Relaxed structures from a DFT study of Pt on Si's site in Si (Fd-3m)

They can include metastable forms and reference structures, such as a clean host or a free molecule. Learned potentials proposed many of the starting structures, and made any amorphous part.

A periodic cell (PtSi215), relaxed in HSE06:
216
Lattice="16.3327 0 0 0 0 16.3327 0 -16.3327 0" pbc="T T T"
Si 0.689 -15.659 0.684
Si 11.572 -15.652 0.681
Si 6.122 -15.649 0.678
Si 3.403 -12.93 0.679
Si 8.847 -12.927 0.681
Si 14.292 -12.932 0.681
Si 0.684 -10.21 0.678
Si 6.117 -10.201 0.684
Si 11.567 -10.207 0.681
Si 3.402 -7.483 0.682
Si 8.83 -7.483 0.684
Si 14.299 -7.488 0.677
Si 0.688 -4.764 0.682
Si 6.118 -4.762 0.682
Si 11.569 -4.763 0.673
Si 3.404 -2.044 0.682
Si 8.84 -2.039 0.677
Si 14.309 -2.043 0.684
Si 10.209 -14.289 2.041
Si 15.657 -14.294 2.038
Si 7.481 -11.566 2.038
Si 12.93 -11.57 2.04
Si 15.658 -8.85 2.042
Si 10.199 -8.846 2.036
Si 2.045 -6.123 2.05
Si 12.927 -6.127 2.028
Si 4.761 -3.404 2.05
Si 10.211 -3.399 2.028
Si 7.481 -0.676 2.042
Si 12.94 -0.68 2.036
Si 4.762 -14.297 2.051
Si 2.044 -11.562 2.051
Si 4.759 -8.838 2.053
Si 7.472 -6.122 2.051
Si 15.666 -3.405 2.051
Si 2.047 -0.689 2.053
Si 3.411 -15.674 3.426
Si 14.299 -15.654 3.401
Si 8.844 -15.647 3.401
Si 0.687 -12.937 3.403
Si 6.119 -12.922 3.403
Si 11.569 -12.93 3.403
Si 3.395 -10.185 3.426
Si 8.84 -10.205 3.402
Si 14.294 -10.212 3.401
Si 0.678 -7.483 3.408
Si 6.108 -7.473 3.428
Si 11.569 -7.489 3.39
Si 3.403 -4.763 3.42
Si 8.86 -4.764 3.388
Si 14.278 -4.763 3.387
Si 0.698 -2.053 3.428
Si 6.128 -2.044 3.408
Si 11.569 -2.037 3.39
Si 15.62 -6.135 4.745
Si 7.518 -3.392 4.746
Si 2.046 -14.3 4.769
Si 7.479 -14.287 4.761
Si 12.938 -14.289 4.76
Si 4.76 -11.559 4.769
Si 10.201 -11.57 4.76
Si 15.66 -11.572 4.761
Si 12.92 -8.855 4.754
Si 2.039 -8.807 4.805
Si 7.482 -8.842 4.767
Si 4.755 -6.105 4.807
Si 10.216 -6.126 4.751
Si 2.051 -3.422 4.807
Si 12.923 -3.401 4.751
Si 4.766 -0.72 4.805
Si 10.218 -0.671 4.754
Si 15.656 -0.684 4.767
Si 0.695 -15.67 6.132
Si 6.129 -15.653 6.129
Si 11.569 -15.64 6.121
Si 3.403 -12.93 6.127
Si 8.836 -12.922 6.125
Si 14.303 -12.937 6.125
Si 0.677 -10.207 6.129
Si 6.111 -10.189 6.132
Si 11.57 -10.22 6.121
Si 8.869 -7.495 6.114
Si 14.272 -7.495 6.118
Si 0.618 -4.767 6.114
Si 6.186 -4.759 6.116
Si 11.569 -4.763 6.117
Si 8.867 -2.031 6.118
Si 14.27 -2.032 6.114
Si 3.369 -7.406 6.213
Si 3.437 -2.121 6.213
Si 4.762 -14.294 7.488
Si 10.214 -14.272 7.482
Si 15.665 -14.3 7.487
Si 2.044 -11.565 7.488
Si 7.473 -11.559 7.487
Si 12.924 -11.587 7.482
Si 10.214 -8.857 7.483
Si 15.598 -8.89 7.475
Si 4.753 -8.817 7.497
Si 7.529 -6.126 7.474
Si 12.918 -6.13 7.481
Si 10.22 -3.396 7.481
Si 15.609 -3.401 7.474
Si 2.053 -0.709 7.497
Si 12.924 -0.67 7.483
Si 7.541 -0.637 7.476
Si 1.86 -6.104 7.584
Si 4.943 -3.423 7.586
Pt 3.403 -4.765 8.723
Si 3.407 -15.664 8.848
Si 14.296 -15.654 8.844
Si 0.687 -12.932 8.848
Si 6.119 -12.927 8.848
Si 11.569 -12.93 8.849
Si 3.399 -10.195 8.848
Si 8.843 -10.205 8.844
Si 6.146 -7.459 8.829
Si 11.567 -7.493 8.848
Si 8.871 -4.759 8.847
Si 14.268 -4.768 8.847
Si 0.66 -2.067 8.829
Si 11.572 -2.033 8.848
Si 8.873 -15.623 8.853
Si 14.265 -10.236 8.852
Si 0.577 -7.544 8.862
Si 6.229 -1.983 8.863
Si 4.822 -5.998 10.125
Si 1.986 -3.528 10.124
Si 2.048 -14.297 10.206
Si 7.478 -14.291 10.208
Si 12.94 -14.287 10.208
Si 4.758 -11.562 10.206
Si 10.199 -11.572 10.208
Si 15.66 -11.568 10.208
Si 12.916 -8.862 10.211
Si 2.035 -8.825 10.198
Si 7.488 -8.836 10.209
Si 10.217 -6.126 10.211
Si 15.597 -6.146 10.22
Si 7.542 -3.38 10.22
Si 12.922 -3.401 10.211
Si 4.771 -0.701 10.198
Si 10.223 -0.664 10.211
Si 15.651 -0.691 10.209
Si 3.411 -7.398 11.484
Si 3.395 -2.128 11.484
Si 0.688 -15.666 11.561
Si 6.118 -15.661 11.568
Si 11.579 -15.641 11.574
Si 3.403 -12.93 11.569
Si 8.835 -12.928 11.571
Si 14.304 -12.931 11.571
Si 0.688 -10.198 11.568
Si 6.118 -10.193 11.562
Si 11.559 -10.218 11.574
Si 8.854 -7.484 11.571
Si 14.259 -7.503 11.587
Si 0.637 -4.789 11.564
Si 11.569 -4.763 11.578
Si 6.17 -4.737 11.565
Si 8.88 -2.024 11.587
Si 14.285 -2.042 11.571
Si 4.763 -14.294 12.929
Si 10.205 -14.286 12.93
Si 15.663 -14.299 12.929
Si 2.043 -11.565 12.929
Si 7.476 -11.56 12.929
Si 12.934 -11.574 12.93
Si 10.206 -8.851 12.935
Si 4.753 -8.8 12.884
Si 15.651 -8.849 12.931
Si 2.04 -6.119 12.911
Si 7.5 -6.123 12.933
Si 12.917 -6.128 12.945
Si 4.766 -3.408 12.911
Si 10.222 -3.398 12.945
Si 15.639 -3.404 12.932
Si 2.053 -0.727 12.884
Si 7.488 -0.678 12.932
Si 12.933 -0.676 12.935
Si 3.401 -15.677 14.267
Si 14.3 -15.653 14.294
Si 8.846 -15.648 14.293
Si 0.686 -12.933 14.291
Si 6.12 -12.926 14.291
Si 11.569 -12.93 14.291
Si 3.405 -10.183 14.267
Si 8.839 -10.206 14.294
Si 14.293 -10.212 14.293
Si 0.688 -7.485 14.282
Si 6.118 -7.476 14.279
Si 11.559 -7.489 14.303
Si 3.403 -4.763 14.278
Si 8.85 -4.757 14.297
Si 14.289 -4.769 14.296
Si 0.688 -2.051 14.278
Si 6.119 -2.042 14.282
Si 11.58 -2.038 14.303
Si 2.047 -14.304 15.644
Si 4.759 -11.555 15.644
Si 2.043 -8.844 15.649
Si 7.473 -8.842 15.647
Si 4.759 -6.121 15.648
Si 15.662 -6.125 15.65
Si 2.047 -3.405 15.648
Si 7.477 -3.401 15.65
Si 4.763 -0.682 15.649
Si 15.666 -0.684 15.647
Si 7.484 -14.285 15.652
Si 12.932 -14.292 15.651
Si 10.207 -11.567 15.651
Si 15.655 -11.574 15.652
Si 12.932 -8.849 15.654
Si 10.198 -6.125 15.66
Si 12.94 -3.402 15.659
Si 10.207 -0.678 15.654

A periodic cell (PtSi215, charge +1, net moment 1 μB), relaxed in HSE06:
216
Lattice="16.3327 0 0 0 0 16.3327 0 -16.3327 0" pbc="T T T"
Si 0.682 -15.654 0.683
Si 6.123 -15.653 0.671
Si 11.568 -15.654 0.68
Si 3.404 -12.932 0.674
Si 8.844 -12.932 0.676
Si 14.291 -12.932 0.679
Si 0.681 -10.215 0.674
Si 6.124 -10.209 0.679
Si 11.566 -10.21 0.678
Si 3.402 -7.488 0.682
Si 8.846 -7.487 0.682
Si 14.288 -7.495 0.689
Si 0.682 -4.768 0.687
Si 6.125 -4.765 0.684
Si 11.564 -4.766 0.687
Si 3.408 -2.043 0.686
Si 8.847 -2.043 0.681
Si 14.29 -2.044 0.686
Si 4.767 -14.292 2.035
Si 10.204 -14.291 2.037
Si 15.653 -14.29 2.039
Si 2.044 -11.569 2.036
Si 7.486 -11.569 2.039
Si 12.93 -11.568 2.038
Si 4.765 -8.847 2.042
Si 10.208 -8.847 2.042
Si 15.655 -8.847 2.042
Si 2.044 -6.125 2.047
Si 7.486 -6.125 2.044
Si 12.93 -6.126 2.045
Si 4.767 -3.402 2.048
Si 10.204 -3.403 2.046
Si 15.653 -3.404 2.044
Si 2.046 -0.681 2.042
Si 7.482 -0.681 2.042
Si 12.928 -0.681 2.042
Si 3.408 -15.651 3.397
Si 8.847 -15.65 3.403
Si 14.29 -15.649 3.397
Si 0.682 -12.926 3.396
Si 6.125 -12.929 3.399
Si 11.564 -12.928 3.396
Si 3.402 -10.206 3.401
Si 8.846 -10.207 3.401
Si 14.288 -10.199 3.394
Si 0.681 -7.479 3.409
Si 6.124 -7.485 3.404
Si 11.566 -7.484 3.405
Si 3.404 -4.762 3.409
Si 8.844 -4.762 3.407
Si 14.291 -4.762 3.404
Si 0.682 -2.04 3.4
Si 6.123 -2.041 3.412
Si 11.568 -2.04 3.403
Si 15.659 -11.549 4.743
Si 2.051 -14.283 4.751
Si 7.486 -14.29 4.762
Si 12.93 -14.286 4.754
Si 4.766 -11.566 4.76
Si 10.208 -11.567 4.762
Si 2.044 -8.841 4.764
Si 7.486 -8.844 4.764
Si 12.93 -8.843 4.763
Si 4.766 -6.121 4.768
Si 10.207 -6.122 4.767
Si 15.649 -6.113 4.775
Si 2.038 -3.396 4.768
Si 7.488 -3.399 4.772
Si 12.927 -3.403 4.761
Si 4.757 -0.675 4.772
Si 10.212 -0.68 4.767
Si 15.654 -0.676 4.755
Si 6.127 -15.651 6.126
Si 0.682 -15.64 6.104
Si 11.575 -15.64 6.125
Si 3.406 -12.927 6.121
Si 8.846 -12.928 6.122
Si 14.28 -12.892 6.087
Si 0.682 -10.201 6.121
Si 6.125 -10.204 6.124
Si 11.564 -10.201 6.122
Si 3.404 -7.48 6.127
Si 8.844 -7.481 6.126
Si 14.291 -7.484 6.126
Si 6.122 -4.758 6.13
Si 11.571 -4.761 6.127
Si 0.685 -4.747 6.141
Si 3.389 -2.04 6.137
Si 8.854 -2.039 6.131
Si 14.29 -2.034 6.114
Si 15.675 -14.228 7.422
Si 4.768 -14.287 7.481
Si 10.208 -14.29 7.485
Si 2.051 -11.557 7.478
Si 7.486 -11.567 7.485
Si 12.93 -11.56 7.48
Si 4.767 -8.84 7.486
Si 10.204 -8.843 7.486
Si 15.653 -8.844 7.484
Si 2.038 -6.121 7.492
Si 7.488 -6.117 7.49
Si 12.927 -6.127 7.486
Si 4.757 -3.395 7.493
Si 10.221 -3.396 7.492
Si 15.623 -3.383 7.506
Si 2.019 -0.653 7.498
Si 7.488 -0.679 7.487
Si 12.948 -0.68 7.488
Si 8.85 -15.652 8.847
Si 3.41 -15.65 8.844
Si 14.34 -15.577 8.771
Si 0.682 -12.909 8.835
Si 6.127 -12.931 8.846
Si 11.575 -12.93 8.835
Si 3.408 -10.203 8.845
Si 8.847 -10.208 8.845
Si 14.29 -10.202 8.844
Si 0.682 -7.488 8.849
Si 6.123 -7.476 8.848
Si 11.568 -7.485 8.849
Si 3.389 -4.751 8.848
Si 8.854 -4.757 8.85
Si 6.127 -2.04 8.849
Si 14.291 -4.774 8.855
Si 0.652 -2.004 8.883
Si 11.587 -2.032 8.857
Si 2.019 -14.304 10.18
Si 7.488 -14.292 10.207
Si 12.949 -14.293 10.207
Si 4.757 -11.578 10.202
Si 10.212 -11.572 10.207
Si 15.654 -11.56 10.203
Si 2.045 -8.847 10.208
Si 7.482 -8.847 10.208
Si 12.928 -8.847 10.208
Si 4.757 -6.116 10.214
Si 10.212 -6.122 10.208
Si 15.653 -6.134 10.213
Si 2.018 -3.389 10.236
Si 7.488 -3.401 10.209
Si 12.948 -3.401 10.209
Si 4.765 -0.681 10.208
Si 10.212 -0.681 10.208
Pt 15.544 -0.681 10.208
Si 0.652 -15.689 11.532
Si 6.127 -15.654 11.567
Si 11.587 -15.662 11.559
Si 3.389 -12.942 11.568
Si 8.854 -12.936 11.566
Si 14.291 -12.919 11.561
Si 0.682 -10.205 11.567
Si 6.123 -10.217 11.568
Si 11.568 -10.208 11.567
Si 3.408 -7.491 11.571
Si 8.847 -7.486 11.571
Si 14.29 -7.492 11.572
Si 0.681 -4.784 11.581
Si 6.127 -4.763 11.57
Si 11.575 -4.764 11.581
Si 14.338 -2.118 11.646
Si 3.409 -2.044 11.571
Si 8.85 -2.042 11.569
Si 4.757 -14.299 12.922
Si 10.221 -14.298 12.924
Si 15.623 -14.311 12.91
Si 2.038 -11.573 12.924
Si 7.488 -11.577 12.926
Si 12.927 -11.567 12.93
Si 4.767 -8.854 12.93
Si 10.204 -8.851 12.93
Si 15.653 -8.849 12.932
Si 2.051 -6.137 12.938
Si 7.485 -6.127 12.931
Si 12.93 -6.134 12.936
Si 4.767 -3.407 12.934
Si 10.208 -3.404 12.931
Si 2.019 -0.708 12.917
Si 7.488 -0.682 12.929
Si 12.948 -0.681 12.929
Si 15.675 -3.466 12.994
Si 3.389 -15.654 14.279
Si 8.854 -15.655 14.285
Si 14.29 -15.66 14.302
Si 0.685 -12.947 14.275
Si 6.122 -12.936 14.285
Si 11.571 -12.933 14.288
Si 3.404 -10.214 14.289
Si 8.844 -10.213 14.29
Si 14.291 -10.21 14.29
Si 0.682 -7.493 14.295
Si 6.125 -7.489 14.292
Si 11.564 -7.493 14.294
Si 3.406 -4.767 14.294
Si 8.846 -4.766 14.294
Si 14.279 -4.802 14.329
Si 0.682 -2.054 14.312
Si 11.574 -2.054 14.291
Si 6.127 -2.043 14.29
Si 2.038 -14.298 15.648
Si 7.488 -14.295 15.644
Si 4.766 -11.573 15.648
Si 10.207 -11.572 15.649
Si 15.649 -11.581 15.641
Si 4.757 -0.686 15.643
Si 10.212 -0.681 15.649
Si 12.927 -14.291 15.654
Si 2.044 -8.853 15.652
Si 12.93 -8.851 15.653
Si 7.486 -8.849 15.652
Si 4.766 -6.128 15.655
Si 10.208 -6.127 15.654
Si 15.659 -6.145 15.673
Si 2.051 -3.41 15.664
Si 7.485 -3.404 15.654
Si 12.93 -3.408 15.662
Si 15.653 -0.685 15.661

A periodic cell (PtSi215, charge +2), relaxed in HSE06:
216
Lattice="16.3327 0 0 0 0 16.3327 0 -16.3327 0" pbc="T T T"
Si 0.68 -15.651 0.675
Si 6.126 -15.652 0.678
Si 11.572 -15.65 0.683
Si 3.403 -12.929 0.678
Si 8.848 -12.929 0.68
Si 14.29 -12.928 0.68
Si 0.679 -10.21 0.683
Si 6.126 -10.207 0.68
Si 11.569 -10.207 0.68
Si 3.405 -7.483 0.683
Si 8.848 -7.486 0.68
Si 14.291 -7.486 0.679
Si 0.681 -4.764 0.678
Si 6.127 -4.765 0.68
Si 11.569 -4.764 0.68
Si 3.404 -2.042 0.675
Si 8.845 -2.043 0.683
Si 14.291 -2.041 0.678
Si 4.77 -14.284 2.034
Si 10.209 -14.291 2.04
Si 15.655 -14.293 2.039
Si 2.048 -11.573 2.045
Si 7.488 -11.567 2.04
Si 12.93 -11.569 2.041
Si 4.764 -8.846 2.04
Si 10.208 -8.847 2.041
Si 15.652 -8.847 2.04
Si 2.036 -6.121 2.045
Si 7.486 -6.124 2.041
Si 12.929 -6.126 2.04
Si 4.761 -3.4 2.039
Si 10.208 -3.403 2.04
Si 15.646 -3.409 2.034
Si 2.042 -0.68 2.03
Si 7.482 -0.674 2.045
Si 12.934 -0.687 2.045
Si 3.403 -15.652 3.384
Si 8.849 -15.652 3.402
Si 14.293 -15.64 3.404
Si 0.669 -12.932 3.404
Si 6.126 -12.928 3.401
Si 11.569 -12.928 3.401
Si 3.403 -10.206 3.402
Si 8.848 -10.207 3.402
Si 14.29 -10.207 3.401
Si 0.681 -7.488 3.402
Si 6.127 -7.486 3.401
Si 11.569 -7.486 3.402
Si 3.415 -4.762 3.404
Si 8.848 -4.765 3.401
Si 14.29 -4.765 3.401
Si 6.123 -2.053 3.404
Si 0.681 -2.041 3.384
Si 11.567 -2.041 3.402
Si 2.073 -14.29 4.763
Si 7.493 -14.284 4.757
Si 12.928 -14.293 4.766
Si 4.77 -11.562 4.757
Si 10.209 -11.568 4.763
Si 15.655 -11.566 4.766
Si 2.042 -8.847 4.761
Si 7.487 -8.846 4.763
Si 12.929 -8.847 4.763
Si 4.761 -6.127 4.766
Si 10.208 -6.126 4.763
Si 15.646 -6.132 4.757
Si 2.011 -3.403 4.763
Si 7.489 -3.4 4.766
Si 12.923 -3.409 4.757
Si 10.208 -0.68 4.761
Si 15.652 -0.711 4.763
Si 4.765 -0.649 4.763
Si 6.143 -15.652 6.125
Si 11.564 -15.651 6.124
Si 0.669 -15.64 6.113
Si 3.403 -12.912 6.125
Si 8.849 -12.929 6.125
Si 14.293 -12.932 6.113
Si 0.68 -10.202 6.124
Si 6.126 -10.206 6.125
Si 11.572 -10.21 6.123
Si 3.404 -7.491 6.124
Si 8.845 -7.483 6.123
Si 14.291 -7.488 6.125
Si 0.681 -4.782 6.124
Si 6.123 -4.762 6.113
Si 11.567 -4.764 6.125
Si 3.415 -2.053 6.113
Si 8.853 -2.042 6.124
Si 14.273 -2.041 6.124
Si 4.765 -14.29 7.455
Si 10.208 -14.289 7.486
Si 15.652 -14.29 7.517
Si 2.042 -11.557 7.486
Si 7.482 -11.573 7.479
Si 12.934 -11.573 7.492
Si 4.766 -8.847 7.486
Si 10.208 -8.847 7.486
Si 15.65 -8.847 7.486
Si 2.042 -6.136 7.486
Si 7.482 -6.121 7.492
Si 12.934 -6.121 7.479
Si 4.765 -3.403 7.517
Si 10.208 -3.405 7.486
Si 15.652 -3.403 7.455
Pt 2.042 -0.68 7.486
Si 7.497 -0.68 7.486
Si 12.919 -0.68 7.486
Si 8.853 -15.651 8.847
Si 14.273 -15.652 8.847
Si 0.681 -12.912 8.847
Si 11.567 -12.929 8.847
Si 3.404 -10.202 8.847
Si 8.845 -10.21 8.848
Si 14.291 -10.206 8.847
Si 0.68 -7.491 8.847
Si 6.126 -7.488 8.846
Si 11.572 -7.483 8.848
Si 3.403 -4.782 8.847
Si 8.849 -4.764 8.847
Si 6.143 -2.041 8.847
Si 11.564 -2.042 8.847
Si 3.415 -15.64 8.859
Si 6.123 -12.932 8.858
Si 14.293 -4.762 8.858
Si 0.669 -2.054 8.859
Si 2.011 -14.29 10.208
Si 7.489 -14.293 10.205
Si 12.923 -14.284 10.214
Si 4.761 -11.566 10.205
Si 10.208 -11.568 10.208
Si 15.646 -11.561 10.214
Si 2.042 -8.847 10.21
Si 7.487 -8.847 10.208
Si 12.929 -8.846 10.208
Si 4.771 -6.132 10.214
Si 10.209 -6.126 10.208
Si 15.655 -6.127 10.205
Si 2.073 -3.403 10.208
Si 7.493 -3.409 10.214
Si 12.928 -3.4 10.205
Si 4.765 -0.711 10.208
Si 10.208 -0.68 10.21
Si 15.652 -0.649 10.208
Si 0.681 -15.652 11.587
Si 11.567 -15.652 11.57
Si 6.123 -15.64 11.567
Si 3.415 -12.932 11.567
Si 8.848 -12.928 11.57
Si 14.29 -12.928 11.57
Si 0.681 -10.206 11.57
Si 6.127 -10.207 11.57
Si 11.569 -10.207 11.57
Si 3.403 -7.488 11.57
Si 8.848 -7.486 11.57
Si 14.29 -7.486 11.57
Si 0.669 -4.762 11.567
Si 6.126 -4.765 11.57
Si 11.569 -4.765 11.57
Si 14.293 -2.053 11.567
Si 3.403 -2.041 11.587
Si 8.849 -2.041 11.57
Si 4.761 -14.293 12.933
Si 10.208 -14.291 12.931
Si 15.646 -14.284 12.937
Si 2.036 -11.573 12.926
Si 7.486 -11.569 12.93
Si 12.929 -11.567 12.931
Si 4.764 -8.847 12.931
Si 10.208 -8.847 12.93
Si 15.652 -8.846 12.931
Si 2.048 -6.121 12.926
Si 7.488 -6.126 12.931
Si 12.93 -6.125 12.93
Si 4.771 -3.409 12.937
Si 10.209 -3.403 12.931
Si 15.655 -3.4 12.933
Si 2.042 -0.68 12.941
Si 7.482 -0.687 12.926
Si 12.934 -0.674 12.926
Si 3.404 -15.651 14.296
Si 8.845 -15.65 14.288
Si 14.291 -15.652 14.293
Si 0.681 -12.929 14.293
Si 6.127 -12.928 14.291
Si 11.569 -12.929 14.292
Si 3.405 -10.21 14.288
Si 8.848 -10.207 14.291
Si 14.291 -10.207 14.292
Si 0.679 -7.483 14.288
Si 6.126 -7.486 14.292
Si 11.569 -7.486 14.291
Si 3.403 -4.764 14.293
Si 8.848 -4.764 14.292
Si 14.29 -4.765 14.292
Si 0.68 -2.042 14.296
Si 6.126 -2.041 14.293
Si 11.572 -2.043 14.288
Si 2.042 -14.289 15.652
Si 7.487 -14.291 15.651
Si 12.929 -14.291 15.653
Si 4.764 -11.568 15.651
Si 10.208 -11.568 15.652
Si 15.652 -11.568 15.653
Si 2.042 -8.847 15.652
Si 7.487 -8.847 15.652
Si 12.93 -8.847 15.652
Si 4.764 -6.126 15.653
Si 10.208 -6.125 15.652
Si 15.652 -6.126 15.651
Si 2.042 -3.405 15.652
Si 7.487 -3.403 15.653
Si 12.929 -3.403 15.651
Si 4.766 -0.68 15.652
Si 10.208 -0.68 15.652
Si 15.65 -0.68 15.652

A periodic cell (PtSi215, charge -1, net moment 1 μB), relaxed in HSE06:
216
Lattice="16.3327 0 0 0 0 16.3327 0 -16.3327 0" pbc="T T T"
Si 0.668 -15.715 0.638
Si 11.584 -15.716 0.721
Si 6.125 -15.648 0.68
Si 14.292 -12.962 0.68
Si 3.398 -12.934 0.673
Si 8.853 -12.934 0.687
Si 0.672 -10.21 0.679
Si 6.125 -10.202 0.68
Si 11.578 -10.21 0.681
Si 3.39 -7.476 0.681
Si 8.86 -7.476 0.679
Si 14.292 -7.46 0.68
Si 6.125 -4.769 0.68
Si 0.652 -4.696 0.688
Si 11.597 -4.697 0.671
Si 3.407 -2.043 0.675
Si 8.843 -2.043 0.684
Pt 14.292 -1.892 0.678
Si 15.633 -14.362 2.021
Si 4.763 -14.286 2.039
Si 10.215 -14.307 2.04
Si 2.026 -11.585 2.036
Si 7.489 -11.564 2.04
Si 12.935 -11.584 2.036
Si 4.75 -8.848 2.037
Si 10.219 -8.841 2.04
Si 15.646 -8.837 2.035
Si 2.021 -6.096 2.027
Si 7.481 -6.135 2.042
Si 12.936 -6.082 2.036
Si 4.764 -3.405 2.038
Si 15.621 -3.271 2.011
Si 2.045 -0.682 2.037
Si 7.483 -0.679 2.043
Si 10.193 -3.403 2.058
Si 12.835 -0.828 2.138
Si 3.403 -15.652 3.396
Si 14.25 -15.715 3.388
Si 8.838 -15.649 3.409
Si 0.658 -12.97 3.379
Si 6.121 -12.921 3.4
Si 11.57 -12.941 3.401
Si 3.386 -10.213 3.395
Si 8.853 -10.204 3.4
Si 14.291 -10.21 3.393
Si 0.672 -7.467 3.392
Si 6.117 -7.495 3.401
Si 11.58 -7.466 3.391
Si 3.399 -4.762 3.399
Si 8.835 -4.773 3.404
Si 14.3 -4.696 3.373
Si 0.695 -2.034 3.416
Si 6.123 -2.043 3.402
Si 11.462 -2.053 3.509
Si 15.648 -11.585 4.746
Si 15.639 -6.096 4.742
Si 2.036 -14.297 4.757
Si 7.479 -14.283 4.763
Si 12.931 -14.307 4.757
Si 4.756 -11.564 4.759
Si 10.212 -11.571 4.759
Si 2.03 -8.84 4.751
Si 7.486 -8.849 4.762
Si 12.932 -8.841 4.753
Si 4.758 -6.128 4.758
Si 10.208 -6.126 4.764
Si 2.05 -3.401 4.771
Si 7.479 -3.405 4.767
Si 12.914 -3.403 4.778
Si 4.763 -0.679 4.761
Si 10.142 -0.669 4.829
Si 15.649 -0.682 4.766
Si 0.675 -15.652 6.124
Si 6.122 -15.65 6.124
Si 11.562 -15.649 6.134
Si 3.396 -12.93 6.117
Si 8.848 -12.928 6.124
Si 14.285 -12.934 6.119
Si 0.674 -10.213 6.107
Si 6.123 -10.209 6.123
Si 11.571 -10.204 6.118
Si 3.397 -7.489 6.118
Si 8.847 -7.487 6.124
Si 14.292 -7.476 6.111
Si 0.678 -4.762 6.119
Si 6.119 -4.768 6.123
Si 11.568 -4.773 6.136
Si 3.408 -2.04 6.128
Si 14.287 -2.043 6.128
Si 8.81 -2.047 6.162
Si 4.76 -14.288 7.481
Si 10.209 -14.283 7.493
Si 15.651 -14.286 7.484
Si 2.039 -11.564 7.477
Si 7.486 -11.569 7.486
Si 12.931 -11.564 7.483
Si 4.762 -8.845 7.483
Si 10.209 -8.849 7.486
Si 15.649 -8.848 7.471
Si 2.038 -6.128 7.479
Si 7.486 -6.125 7.485
Si 12.929 -6.135 7.491
Si 4.765 -3.403 7.486
Si 10.205 -3.405 7.492
Si 15.65 -3.405 7.485
Si 2.04 -0.679 7.483
Si 7.469 -0.676 7.502
Si 12.929 -0.679 7.489
Si 3.403 -15.65 8.843
Si 8.848 -15.65 8.85
Si 14.292 -15.648 8.846
Si 0.68 -12.921 8.842
Si 6.125 -12.932 8.846
Si 3.402 -10.209 8.843
Si 8.848 -10.209 8.849
Si 14.292 -10.202 8.846
Si 0.68 -7.495 8.838
Si 6.125 -7.486 8.846
Si 3.402 -4.768 8.84
Si 14.292 -4.769 8.846
Si 0.681 -2.043 8.844
Si 6.125 -2.045 8.846
Si 11.57 -2.043 8.849
Si 11.571 -12.921 8.85
Si 11.571 -7.495 8.855
Si 8.849 -4.768 8.852
Si 2.042 -14.283 10.2
Si 7.491 -14.288 10.212
Si 12.932 -14.286 10.208
Si 4.765 -11.569 10.206
Si 10.212 -11.564 10.216
Si 15.652 -11.564 10.209
Si 2.041 -8.849 10.207
Si 7.488 -8.845 10.209
Si 12.934 -8.848 10.221
Si 4.764 -6.125 10.207
Si 10.213 -6.128 10.213
Si 15.654 -6.135 10.202
Si 2.046 -3.405 10.2
Si 7.485 -3.403 10.206
Si 12.933 -3.405 10.207
Si 4.782 -0.676 10.19
Si 10.21 -0.679 10.209
Si 15.655 -0.679 10.204
Si 3.441 -2.047 11.53
Si 6.129 -15.65 11.569
Si 11.576 -15.653 11.568
Si 0.689 -15.649 11.558
Si 3.403 -12.927 11.569
Si 8.854 -12.93 11.575
Si 14.299 -12.934 11.573
Si 0.679 -10.204 11.574
Si 6.128 -10.209 11.569
Si 11.577 -10.214 11.585
Si 3.403 -7.487 11.568
Si 8.853 -7.489 11.574
Si 14.291 -7.476 11.581
Si 0.683 -4.772 11.556
Si 6.131 -4.768 11.57
Si 11.572 -4.762 11.573
Si 8.843 -2.04 11.564
Si 14.296 -2.043 11.564
Si 4.772 -14.283 12.93
Si 10.215 -14.297 12.935
Si 15.652 -14.307 12.935
Si 2.039 -11.571 12.933
Si 7.495 -11.564 12.933
Si 12.935 -11.585 12.946
Si 4.765 -8.849 12.93
Si 10.22 -8.841 12.941
Si 15.652 -8.841 12.94
Si 2.043 -6.125 12.929
Si 7.492 -6.128 12.934
Si 12.944 -6.096 12.95
Si 4.771 -3.405 12.926
Si 10.2 -3.401 12.921
Si 15.669 -3.403 12.914
Si 2.108 -0.669 12.863
Si 7.488 -0.679 12.931
Si 12.935 -0.682 12.927
Si 0.789 -2.052 14.183
Si 8.847 -15.652 14.297
Si 14.334 -15.715 14.304
Si 3.413 -15.649 14.283
Si 11.593 -12.97 14.314
Si 0.681 -12.94 14.291
Si 6.129 -12.921 14.292
Si 3.397 -10.204 14.292
Si 8.864 -10.214 14.297
Si 14.293 -10.21 14.299
Si 0.67 -7.466 14.301
Si 6.134 -7.495 14.292
Si 11.579 -7.468 14.3
Si 3.415 -4.772 14.289
Si 8.852 -4.762 14.293
Si 14.283 -4.696 14.319
Si 6.128 -2.043 14.29
Si 11.556 -2.034 14.277
Si 4.77 -6.135 15.65
Si 2.057 -3.403 15.635
Si 15.75 -0.826 15.555
Si 4.768 -0.679 15.649
Si 12.951 -14.363 15.671
Si 2.037 -14.307 15.652
Si 7.488 -14.286 15.653
Si 4.762 -11.564 15.652
Si 10.225 -11.585 15.656
Si 15.648 -11.584 15.656
Si 2.032 -8.841 15.652
Si 7.501 -8.848 15.655
Si 12.937 -8.837 15.658
Si 10.229 -6.097 15.665
Si 15.647 -6.082 15.657
Si 7.486 -3.405 15.654
Si 12.96 -3.273 15.682
Si 10.206 -0.682 15.656
